Computed properties of Ba2Ca2SiGeS8 (Pm)

Ba2Ca2SiGeS8 was modelled from BaCaGeS4 (P21/m; itself a constructed crystal) by replacing 50% of the Ge by Si in an ordered pattern.

Our DFT code relaxed the cell in r2SCAN, with our DFT code's soft PAW datasets, plane waves to 500 eV, Gaussian smearing of 0.02 eV. That geometry also served for G0W0@r2SCAN (VASP).

Computing times, on virtual CPUs of a shared AMD EPYC server
Method | k-points | One run
r2SCAN (our DFT code) | 4×4×3 | 84 s on 1 CPU
r2SCAN+D3(BJ)-ATM (our DFT code) | 4×4×3 | 49 s on 1 CPU
HSE06 (VASP) | 2×2×2 | not given
Hartree-Fock (our DFT code) | 2×2×2 | 2 min on 1 CPU
G0W0@r2SCAN (VASP) | 3×3×2 | not given
evGW0@r2SCAN (VASP) | 2×2×2 | not given
One run is the wall time to compute the 14-atom cell from scratch, at fixed geometry with those k-points, plus any analysis of its bands, orbitals and charges, which differs between methods.

The G0W0@r2SCAN gap is rough, as its basis and k-mesh aren't fully converged. The formation energy's elemental references include the S8 molecule.

The crystal is monoclinic, Pm (No. 6), with a = 6.598 Å, b = 6.732 Å, c = 8.388 Å, β = 107.8°. Its sites are S 1a (0.907, 0, 0.648), 1b (0.085, 1/2, 0.358), 1a (0.916, 0, 0.068), 1b (0.080, 1/2, 0.922), 2c (0.499, 0.245, 0.233), 2c (0.510, 0.246, 0.769); Ca 1a (0.273, 0, 0.946), 1b (0.729, 1/2, 0.052); Si 1a (0.723, 0, 0.817); Ge 1b (0.278, 1/2, 0.183); Ba 1a (0.230, 0, 0.432), 1b (0.762, 1/2, 0.568).

At 0 K, r2SCAN finds it unstable, with imaginary vibration at the zone centre (down to 64i cm⁻¹).

Property | r2SCAN | G0W0@r2SCAN
Band gap (eV) | 2.96 | 4.41
Formation energy (eV/atom) | −1.760 | n/a
Volume per atom (Å³) | 25.33 | n/a
Harmonic-mean electron mass (m_e) | 0.804 | n/a

In r2SCAN the gap is indirect; the valence edge is mainly S p. The self-consistent evGW0@r2SCAN in the program VASP gives a band gap of 4.53 eV. Hartree-Fock typically makes a semiconductor's gap 5.9 eV too wide. Hartree-Fock in our DFT code disagrees on the band gap, giving 9.89 eV. mTASK in the program VASP has no result, as it failed a test of convergence.